Relaxed structures: Fm-3m PbS(110) on Fd-3m Ge(100)

2 cells of PbS(110) on 3 of Ge(100), with [1-10] along [011]; the film is strained by +1.0% and −4.8% in the plane and +3.1% along its normal. The learned potential PET-MAD placed the film on the substrate, for up to three pairs of terminations. DFT then relaxed up to 6 Å on each side of the interface, with the rest of the substrate held and the rest of the film rigid, and the same atoms of each slab alone.

The interface (48 Ge, 6 H, 22 Pb and 22 S atoms), relaxed in r2SCAN+rVV10:
98
Lattice="4.0008 0 0 0 12.0024 0 0 0 60.48" pbc="T T F"
H 1.194 2.016 7.154
H 2.812 2.007 7.159
H 1.194 6.016 7.154
H 2.812 6.008 7.159
H 1.194 10.017 7.154
H 2.812 10.009 7.159
Ge 0.005 2.009 8.099
Ge 0.005 6.01 8.099
Ge 0.005 10.011 8.099
Ge 0.003 0.008 9.476
Ge 0.003 4.009 9.476
Ge 0.003 8.01 9.476
Ge 2.004 0.005 10.885
Ge 2.004 4.005 10.885
Ge 2.004 8.006 10.885
Ge 2.001 2.004 12.306
Ge 2.001 6.005 12.306
Ge 2.001 10.006 12.306
Ge 0 2 13.723
Ge 0 6.001 13.723
Ge 0 10.002 13.723
Ge 0 0 15.137
Ge 0 4.001 15.137
Ge 0 8.002 15.137
Ge 2 0 16.552
Ge 2 4.001 16.552
Ge 2 8.002 16.552
Ge 2 2 17.966
Ge 2 6.001 17.966
Ge 2 10.002 17.966
Ge 0 2 19.381
Ge 0 6.001 19.381
Ge 0 10.002 19.381
Ge 0 0 20.795
Ge 0 4.001 20.795
Ge 0 8.002 20.795
Ge 2 0 22.21
Ge 2 4.001 22.21
Ge 2 8.002 22.21
Ge 2 2 23.624
Ge 2 6.001 23.624
Ge 2 10.002 23.624
Ge 0 10.001 25.027
Ge 0 2.022 25.057
Ge 0 5.98 25.057
Ge 0 8.015 26.446
Ge 0.001 11.988 26.444
Ge 0 4 26.525
Ge 2.001 0.114 27.875
Ge 2.001 7.883 27.874
Ge 2.001 4.005 27.984
Ge 2.001 9.998 29.131
Ge 2 2.005 29.408
Ge 2 6 29.416
S 0.002 10.003 30.524
Pb 4 1.259 31.502
Pb 4 6.739 31.515
S 3.999 3.997 31.875
S 1.998 0.981 33.843
Pb 1.998 3.988 33.815
S 1.999 6.983 33.843
Pb 1.998 9.999 33.824
S 3.998 9.985 35.724
Pb 3.999 1.095 35.919
Pb 3.999 6.878 35.917
S 3.999 3.984 36.107
S 1.998 0.982 38.171
Pb 1.998 3.983 38.171
S 1.998 6.983 38.171
Pb 1.998 9.984 38.171
Pb 3.998 0.982 40.339
S 3.998 3.983 40.339
Pb 3.998 6.983 40.339
S 3.998 9.984 40.339
S 1.998 0.982 42.507
Pb 1.998 3.983 42.507
S 1.998 6.983 42.507
Pb 1.998 9.984 42.507
Pb 3.998 0.982 44.674
S 3.998 3.983 44.674
Pb 3.998 6.983 44.674
S 3.998 9.984 44.674
S 1.998 0.982 46.842
Pb 1.998 3.983 46.842
S 1.998 6.983 46.842
Pb 1.998 9.984 46.842
Pb 3.997 1.089 48.921
S 3.999 3.838 48.898
Pb 3.997 7.09 48.921
S 3.999 9.84 48.898
Pb 1.997 4.077 51.313
Pb 1.997 10.079 51.313
S 1.997 1.072 51.392
S 1.997 7.074 51.392
S 3.999 3.943 53.212
S 3.999 9.944 53.212
Pb 3.999 1.259 53.287
Pb 3.999 7.26 53.287

The strained slab of Fm-3m PbS(110) alone (22 Pb and 22 S atoms), relaxed in r2SCAN+rVV10:
44
Lattice="4.0008 0 0 0 12.0024 0 0 0 35.84" pbc="T T F"
Pb 3.998 0.672 7.168
S 3.999 3.997 7.213
Pb 3.998 6.673 7.168
S 3.999 9.999 7.214
S 1.998 0.865 9.057
Pb 1.999 3.838 9.12
S 1.998 6.867 9.058
Pb 1.999 9.84 9.12
Pb 3.998 0.863 11.508
S 3.999 4.142 11.519
Pb 3.998 6.865 11.508
S 3.999 10.143 11.519
S 1.998 0.977 13.587
Pb 1.998 3.978 13.587
S 1.998 6.978 13.587
Pb 1.998 9.979 13.587
Pb 3.998 0.977 15.754
S 3.998 3.978 15.754
Pb 3.998 6.978 15.754
S 3.998 9.979 15.754
S 1.998 0.977 17.922
Pb 1.998 3.978 17.922
S 1.998 6.978 17.922
Pb 1.998 9.979 17.922
Pb 3.998 0.977 20.09
S 3.998 3.978 20.09
Pb 3.998 6.978 20.09
S 3.998 9.979 20.09
S 1.998 0.977 22.257
Pb 1.998 3.978 22.257
S 1.998 6.978 22.257
Pb 1.998 9.979 22.257
Pb 3.997 1.084 24.336
S 3.999 3.833 24.313
Pb 3.997 7.085 24.336
S 3.999 9.835 24.313
Pb 1.997 4.072 26.728
Pb 1.997 10.074 26.728
S 1.997 1.067 26.808
S 1.997 7.068 26.808
S 3.999 3.938 28.628
S 3.999 9.939 28.628
Pb 3.999 1.254 28.702
Pb 3.999 7.255 28.702
